Relaxed crystal structures

MgAl10O16 (C2/m), relaxed in r2SCAN:
{"group": "C2/m", "cell": {"a": 9.652, "b": 5.638, "c": 9.736, "beta": 110.08}, "sites": [["Mg", "2a", 0, 0, 0], ["Al", "4e", 0.25, 0.25, 0], ["Al", "4f", 0.25, 0.25, 0.5], ["Al", "4i", 0.0669, 0, 0.6841], ["Al", "4i", 0.2671, 0, 0.2623], ["Al", "4i", 0.4235, 0, 0.804], ["O", "4i", 0.1335, 0, 0.3737], ["O", "4i", 0.1355, 0, 0.8849], ["O", "4i", 0.3595, 0, 0.6147], ["O", "4i", 0.3711, 0, 0.1225], ["O", "8j", 0.1378, 0.2403, 0.1238], ["O", "8j", 0.1379, 0.2521, 0.6276]]}
